Relaxed structures: P4/mmm TiAl(001) on Pnma Cd2GeAs4(001)

13 cells of TiAl(001) on 2 of Cd2GeAs4(001), with [2-30] along [110]; the film is strained by +3.7% and +1.1% in the plane and −2.5% along its normal. The learned potential PET-MAD placed the film on the substrate, for up to three pairs of terminations. DFT then relaxed up to 6 Å on each side of the interface, with the rest of the substrate held and the rest of the film rigid, and the same atoms of each slab alone.

The interface (39 Al, 64 As, 32 Cd, 16 Ge and 39 Ti atoms), relaxed in r2SCAN+rVV10:
190
Lattice="7.2303 7.4164 0 -7.2303 7.4164 0 0 0 48" pbc="T T F"
As 0.278 3.782 6.649
As -6.958 7.347 6.646
As 0.272 7.347 6.646
As 0.278 11.199 6.649
Cd 2.626 3.703 7.792
Cd -4.605 7.417 7.782
Cd 2.626 7.417 7.782
Cd 2.626 11.12 7.792
Ge -0.465 1.857 7.955
As -0.747 5.564 7.994
Ge -0.465 9.273 7.955
As -0.747 12.981 7.994
As -2.85 9.269 8.528
As 4.38 9.269 8.528
As -4.309 5.564 9.698
As 2.921 5.564 9.698
As 0.808 1.851 10.073
Ge 0.538 5.564 10.105
As 0.808 9.267 10.073
Ge 0.538 12.98 10.105
Cd -2.917 3.505 10.726
Cd -2.922 7.627 10.727
Cd 4.308 7.627 10.727
Cd -2.917 10.922 10.726
As -0.329 3.625 11.3
As -0.333 7.5 11.302
As 6.898 7.5 11.302
As -0.329 11.041 11.3
As 3.29 3.61 13.181
As -3.94 7.514 13.181
As 3.29 7.514 13.181
As 3.29 11.027 13.181
Cd 0.666 3.518 13.753
Cd -6.564 7.607 13.753
Cd 0.666 7.607 13.753
Cd 0.666 10.934 13.753
Ge -3.039 5.562 14.356
Ge 4.191 5.562 14.356
As -2.787 9.271 14.427
As 4.443 9.271 14.427
As -0.675 5.562 14.896
As -0.675 12.979 14.896
As 0.675 1.854 15.921
As 0.675 9.271 15.921
As -4.444 5.562 16.39
As 2.787 5.562 16.39
Ge -4.191 9.271 16.461
Ge 3.039 9.271 16.461
Cd -0.666 3.898 17.064
Cd -0.666 7.226 17.064
Cd 6.564 7.226 17.064
Cd -0.666 11.315 17.064
As -3.29 3.806 17.637
As -3.29 7.318 17.637
As 3.94 7.318 17.637
As -3.29 11.223 17.637
As 0.325 3.806 19.546
As -6.905 7.318 19.546
As 0.325 7.318 19.546
As 0.325 11.223 19.546
Cd 2.949 3.898 20.118
Cd -4.281 7.226 20.118
Cd 2.949 7.226 20.118
Cd 2.949 11.315 20.118
Ge -0.576 1.854 20.721
Ge -0.576 9.271 20.721
As -0.828 5.562 20.793
As -0.828 12.979 20.793
As -2.94 9.271 21.261
As 4.29 9.271 21.261
As -4.29 5.562 22.287
As 2.94 5.562 22.287
As 0.828 1.854 22.755
Ge 0.576 5.562 22.826
As 0.828 9.271 22.755
Ge 0.576 12.979 22.826
Cd -2.949 3.518 23.429
Cd -2.949 7.607 23.429
Cd 4.281 7.607 23.429
Cd -2.949 10.934 23.429
As -0.325 3.61 24.002
As -0.325 7.514 24.002
As 6.905 7.515 24.002
As -0.325 11.027 24.002
As -3.998 7.669 25.748
As 3.217 7.448 26.038
As 2.778 10.774 26.05
As 3.333 3.568 26.103
Ge -2.849 5.497 26.22
Cd -6.637 7.801 26.548
Cd 0.715 3.194 26.646
Cd 0.624 7.532 26.606
Cd -0.033 10.328 26.556
As -2.548 9.148 27.009
As -0.675 5.367 27.233
As -0.697 12.937 27.202
Ge 4.113 5.571 27.347
As 4.287 9.253 27.288
As -4.733 5.247 27.73
Cd -2.324 7.995 29.444
Cd 6.714 6.94 29.491
Cd -0.108 11.435 29.451
Ge 1.605 2.868 29.552
Cd -1.688 5.139 29.592
As 0.537 8.675 29.669
Ge 3.327 9.053 29.671
As -1.045 2.316 29.944
As 1.047 5.511 29.916
As 3.901 6.361 29.878
As -5.065 7.586 29.925
As -2.85 10.768 29.951
As 2.821 11.891 30.064
Ti -0.511 6.885 31.603
Ti 2.192 7.39 31.613
Ti 1.645 10.208 31.636
Ti -2.758 3.344 31.717
Ti 2.778 4.588 31.723
Ti -3.367 6.322 31.676
Ti 4.999 8.018 31.672
Ti -1.127 9.722 31.654
Ti -1.711 12.593 31.679
Ti 1.137 13.128 31.682
Ti 0.549 1.172 31.768
Ti 0.03 3.958 31.777
Ti -3.943 9.185 31.757
Al -1.682 5.157 33.612
Al 6.661 6.847 33.638
Al -2.219 7.998 33.615
Al 0.551 8.557 33.633
Al 3.31 9.112 33.647
Al 0.001 11.41 33.606
Al 2.773 11.972 33.637
Al -1.128 2.273 33.694
Al 1.669 2.871 33.703
Al 1.105 5.74 33.665
Al 3.874 6.3 33.662
Al -5.007 7.413 33.675
Al -2.777 10.86 33.664
Ti 0.551 1.137 35.623
Ti -2.802 3.43 35.611
Ti -0.023 4.018 35.619
Ti 2.773 4.582 35.636
Ti -3.332 6.279 35.604
Ti -0.569 6.865 35.617
Ti 2.211 7.432 35.641
Ti 4.995 7.989 35.634
Ti -3.883 9.132 35.619
Ti -1.111 9.702 35.611
Ti 1.65 10.275 35.619
Ti -1.668 12.555 35.609
Ti 1.107 13.116 35.605
Al -1.12 2.29 37.605
Al 1.661 2.86 37.605
Al -4.457 4.572 37.605
Al -1.676 5.142 37.605
Al 1.105 5.713 37.605
Al 3.886 6.283 37.605
Al 6.667 6.854 37.605
Al -5.013 7.424 37.605
Al -2.232 7.995 37.605
Al 0.549 8.565 37.605
Al 3.329 9.136 37.605
Al -2.789 10.847 37.605
Al -0.008 11.418 37.605
Ti 0.548 1.148 39.583
Ti -2.79 3.43 39.583
Ti -0.009 4 39.583
Ti 2.772 4.571 39.583
Ti -3.346 6.282 39.583
Ti -0.565 6.852 39.583
Ti 2.216 7.423 39.583
Ti 4.997 7.994 39.583
Ti -3.902 9.134 39.583
Ti -1.121 9.705 39.583
Ti 1.66 10.275 39.583
Ti -1.677 12.557 39.583
Ti 1.104 13.128 39.583
Al -1.122 2.289 41.431
Al 1.659 2.859 41.431
Al -1.678 5.141 41.431
Al 1.103 5.712 41.431
Al 3.884 6.282 41.431
Al 6.665 6.853 41.431
Al -5.015 7.423 41.431
Al -2.234 7.994 41.431
Al 0.547 8.564 41.431
Al 3.328 9.135 41.431
Al -2.79 10.846 41.431
Al -0.009 11.417 41.431
Al 2.772 11.987 41.431

The strained slab of P4/mmm TiAl(001) alone (39 Al and 39 Ti atoms), relaxed in r2SCAN+rVV10:
78
Lattice="7.2303 7.4164 0 -7.2303 7.4164 0 0 0 23.04" pbc="T T F"
Ti 0.544 1.146 6.647
Ti -2.791 3.429 6.647
Ti -0.011 4 6.647
Ti 2.768 4.57 6.647
Ti -3.349 6.282 6.647
Ti -0.566 6.853 6.647
Ti 2.213 7.423 6.647
Ti 4.995 7.993 6.647
Ti -3.906 9.132 6.647
Ti -1.122 9.704 6.647
Ti 1.656 10.274 6.647
Ti -1.679 12.557 6.647
Ti 1.1 13.127 6.647
Al -1.123 2.288 8.527
Al 1.657 2.858 8.526
Al -1.68 5.141 8.526
Al 1.101 5.711 8.527
Al 3.882 6.281 8.526
Al 6.663 6.852 8.527
Al -5.017 7.422 8.527
Al -2.236 7.993 8.526
Al 0.545 8.563 8.527
Al 3.326 9.134 8.526
Al -2.792 10.845 8.525
Al -0.011 11.416 8.527
Al 2.769 11.986 8.526
Ti 0.545 1.147 10.517
Ti -2.792 3.429 10.516
Ti -0.011 3.999 10.516
Ti 2.77 4.57 10.516
Ti -3.348 6.281 10.516
Ti -0.568 6.852 10.517
Ti 2.214 7.422 10.517
Ti 4.994 7.993 10.517
Ti -3.905 9.134 10.516
Ti -1.124 9.704 10.517
Ti 1.657 10.275 10.517
Ti -1.68 12.556 10.516
Ti 1.101 13.127 10.517
Al -1.124 2.288 12.496
Al 1.657 2.858 12.496
Al -1.68 5.14 12.496
Al 1.101 5.711 12.496
Al 3.882 6.281 12.496
Al 6.663 6.852 12.496
Al -5.017 7.422 12.496
Al -2.236 7.993 12.496
Al 0.545 8.563 12.496
Al 3.326 9.134 12.496
Al -2.792 10.845 12.496
Al -0.011 11.416 12.496
Al 2.77 11.986 12.496
Ti 0.544 1.146 14.473
Ti -2.793 3.428 14.473
Ti -0.012 3.998 14.473
Ti 2.769 4.569 14.473
Ti -3.349 6.28 14.473
Ti -0.568 6.851 14.473
Ti 2.212 7.421 14.473
Ti 4.993 7.992 14.473
Ti -3.905 9.133 14.473
Ti -1.125 9.703 14.473
Ti 1.656 10.274 14.473
Ti -1.681 12.555 14.473
Ti 1.1 13.126 14.473
Al -1.125 2.287 16.321
Al 1.656 2.857 16.321
Al -1.681 5.139 16.321
Al 1.1 5.71 16.321
Al 3.881 6.28 16.321
Al 6.661 6.851 16.321
Al -5.018 7.421 16.321
Al -2.237 7.992 16.321
Al 0.543 8.562 16.321
Al 3.324 9.133 16.321
Al -2.794 10.844 16.321
Al -0.013 11.415 16.321
Al 2.768 11.985 16.321
